Relaxed surfaces of Ag2HgGeS4 (I-42m)

Miller indices refer to the conventional cell with roughly a = 5.6 Å, c = 11.7 Å. A slab's termination, or an adsorbate's site, needn't be the most stable one. Unless it was free, the lattice is the bulk crystal's, which may come from another functional.

A (001) slab (6 Ag, 3 Ge, 3 Hg and 12 S atoms), relaxed in r2SCAN:
24
Lattice="5.6278 0 0 0 5.6278 0 0 0 31.9438" pbc="T T F"
Ag 0 2.814 8.34
S 3.815 1.385 8.716
S 1.813 4.243 8.716
Hg 0 0 10.007
Ge 2.814 2.814 10.145
S 1.502 1.589 11.481
S 4.126 4.039 11.481
Ag 2.814 0 12.96
Ag 0 2.814 13.132
S 4.347 1.232 14.611
S 1.281 4.396 14.611
Ge 0 0 15.972
Hg 2.814 2.814 15.972
S 1.281 1.232 17.333
S 4.347 4.396 17.333
Ag 0 2.814 18.812
Ag 2.814 0 18.983
S 4.126 1.589 20.462
S 1.502 4.039 20.462
Ge 2.814 2.814 21.799
Hg 0 0 21.937
S 1.813 1.385 23.228
S 3.815 4.243 23.228
Ag 0 2.814 23.603

A (001) slab (6 Ag, 3 Ge, 3 Hg and 12 S atoms), relaxed in r2SCAN with the first 12 atoms held:
24
Lattice="5.6278 0 0 0 5.6278 0 0 0 30.5834" pbc="T T F"
S 4.372 1.256 11.688
S 1.256 4.372 11.688
Ge 0 0 13.048
Hg 2.814 2.814 13.048
S 1.256 1.256 14.408
S 4.372 4.372 14.408
Ag 2.814 0 15.972
Ag 0 2.814 15.972
S 4.07 1.558 17.535
S 1.558 4.07 17.535
Hg 0 0 18.896
Ge 2.814 2.814 18.896
Ge 2.814 2.814 7.03
Hg 0 0 7.496
S 1.682 1.682 8.606
S 3.946 3.946 8.606
Ag 2.814 0 10.136
Ag 0 2.814 10.136
S 1.567 1.567 20.249
S 4.06 4.06 20.249
Ag 2.814 0 21.899
Ag 0 2.814 21.899
S 4.909 0.719 23.02
S 0.719 4.909 23.02

A (101) slab (12 Ag, 6 Ge, 6 Hg and 24 S atoms), relaxed in r2SCAN with the first 22 atoms held:
48
Lattice="7.0735 0 0 -2.5959 10.3267 0 0 0 29.6139" pbc="T T F"
S 0.125 1.644 11.457
S 2.364 6.807 11.457
Hg 4.835 0.971 12.271
Hg 0 6.134 12.271
S 3.71 3.156 13.085
S -1.125 8.32 13.085
Ag 1.298 2.504 13.539
Ag 3.537 7.668 13.539
S -0.115 4.486 14.265
S 2.124 9.649 14.265
Ge 4.835 4.038 14.807
Ge 0 9.201 14.807
S 1.471 0.731 15.349
S 3.71 5.895 15.349
Ag 6.133 0.408 16.075
Ag 1.298 5.571 16.075
S 4.96 2.614 16.529
S 0.125 7.778 16.529
Hg 2.596 1.941 17.343
Hg 4.835 7.105 17.343
S 1.471 4.127 18.156
S 3.71 9.29 18.156
S 1.287 7.634 7.773
S 5.88 2.403 7.977
Hg 6.588 0.201 8.313
S 1.941 3.686 8.935
Ag -0.504 6.543 8.863
Ag 3.581 1.909 9.106
S 4.442 8.387 9.155
Ge 2.193 8.129 9.652
Ge 0.003 3.146 9.779
S 1.16 10.064 10.33
S 5.788 4.88 10.401
Ag 3.257 4.435 10.911
Ag -1.306 9.726 10.936
Ag 1.3 8.573 18.65
Ag 6.135 3.315 18.706
S 2.536 0.291 19.318
S 4.69 5.405 19.261
Ge 0.372 0.019 19.831
Ge 2.593 4.8 19.957
S 1.305 6.691 20.458
S 6.456 1.773 20.632
Ag 4.031 1.9 20.628
Ag -1.175 6.954 20.715
Hg 3.061 7.941 21.356
S 2.718 3.664 21.735
S -1.994 9.056 21.756

A (103) slab (8 Ag, 4 Ge, 4 Hg and 16 S atoms), relaxed in r2SCAN with the first 12 atoms held:
32
Lattice="5.6278 0 0 -2.8139 10.2695 0 0 0 26.8209" pbc="T T F"
S 1.558 6.154 11.211
Ag 2.814 8.325 11.609
S 1.256 10.248 12.179
Hg 0 2.034 12.41
S 4.07 4.089 12.641
Ag 0 6.012 13.211
S -1.256 8.183 13.61
Ge 0 9.99 14.013
S 1.558 1.528 14.416
Ag 2.814 3.699 14.814
S 1.256 5.622 15.384
Hg 2.814 7.677 15.615
S 1.533 7.293 7.313
S 4.449 0.623 7.695
Ge 2.424 8.983 8.265
S 3.9 4.608 8.87
Ag -0.347 2.524 8.997
Hg 0.018 6.343 9.055
S -1.453 8.783 9.516
Ag 3.073 0.454 9.805
S 1.647 2.494 10.452
Ge 2.826 4.378 10.812
S 1.349 9.793 15.802
Ag 0.315 1.304 16.703
S 4.478 3.538 16.693
Ge 0.027 5.388 17.265
S -1.112 7.324 17.566
Ag -0.29 9.836 17.617
Hg 2.756 2.716 18.197
Ag 2.761 6.322 18.761
S 1.284 1.063 19.022
S 0.955 4.911 19.185

A (105) slab (10 Ag, 5 Ge, 5 Hg and 20 S atoms), relaxed in r2SCAN with the first 17 atoms held:
40
Lattice="5.6278 0 0 -2.8139 15.2365 0 0 0 26.5142" pbc="T T F"
Hg 0 14.883 10.98
S 1.558 10.602 11.286
Ag 0 5.965 11.52
S 1.256 1.607 11.638
Ge 2.814 12.284 12.06
S 4.07 7.725 12.482
Ag 2.814 3.367 12.6
S 1.558 13.966 12.834
Hg 0 9.686 13.14
S 1.558 5.405 13.446
Ag 0 0.768 13.68
S -1.558 11.646 13.798
Ge 2.814 7.087 14.22
S 4.07 2.528 14.642
Ag 0 13.406 14.76
S 1.558 8.769 14.994
Hg 0 4.489 15.3
S 0.905 3.065 8.073
Ag 2.742 1.638 8.221
S 4.485 0.353 9.117
S 1.052 6.765 9.261
Hg 2.567 4.983 9.559
Ge -0.029 2.164 9.839
Ag -0.093 11.807 10.199
S -1.954 13.169 10.195
S 4.385 3.857 10.746
Ag 2.261 8.097 10.825
S 1.505 0.202 15.61
S 3.943 6.363 15.989
Ag 3.017 10.605 15.985
Ge 2.766 1.895 16.345
Ag -0.445 8.441 16.44
S 1.34 12.48 16.705
S 1.773 3.751 17.118
Hg 2.717 14.71 17.626
Ge -0.411 12.064 17.91
Ag -0.06 2.611 18.022
S -1.23 10.092 18.046
S 3.747 1.138 18.247
S -1.29 13.54 19.168
